Relaxed crystal structures

LuCmO3 (Pnma), relaxed in r2SCAN:
{"group": "Pnma", "cell": {"a": 5.957, "b": 8.307, "c": 5.69}, "sites": [["Cm", "4c", 0.0546, 0.25, 0.9812], ["Lu", "4b", 0, 0, 0.5], ["O", "4c", 0.4401, 0.25, 0.1342], ["O", "8d", 0.3075, 0.0706, 0.6891]]}

LuCmO3 (Cm), relaxed in r2SCAN:
{"group": "Cm", "cell": {"a": 14.3, "b": 3.478, "c": 8.69, "beta": 101.41}, "sites": [["Cm", "2a", 0.635, 0, 0.49], ["Cm", "2a", 0.3683, 0, 0.5146], ["Cm", "2a", 0.6917, 0, 0.1312], ["Lu", "2a", 0.3108, 0, 0.8628], ["Lu", "2a", 0.97, 0, 0.1799], ["Lu", "2a", 0.0298, 0, 0.8206], ["O", "2a", 0.1235, 0, 0.2744], ["O", "2a", 0.8756, 0, 0.7323], ["O", "2a", 0.8303, 0, 0.0281], ["O", "2a", 0.1757, 0, 0.9505], ["O", "2a", 0.7906, 0, 0.3792], ["O", "2a", 0.2155, 0, 0.6259], ["O", "2a", 0.4678, 0, 0.3302], ["O", "2a", 0.5322, 0, 0.668], ["O", "2a", 0.5026, 0, -0.0007]]}

LuCmO3 (Cmcm), relaxed in r2SCAN:
{"group": "Cmcm", "cell": {"a": 3.292, "b": 10.724, "c": 7.723}, "sites": [["Cm", "4c", 0, 0.2568, 0.25], ["Lu", "4a", 0, 0, 0], ["O", "4c", 0, 0.9077, 0.25], ["O", "8f", 0, 0.637, 0.438]]}

LuCmO3 (R-3), relaxed in r2SCAN:
{"group": "R-3", "cell": {"a": 5.807, "c": 15.236}, "sites": [["Cm", "6c", 0, 0, 0.3646], ["Lu", "6c", 0, 0, 0.1464], ["O", "18f", 0.3005, 0.0185, 0.2474]]}
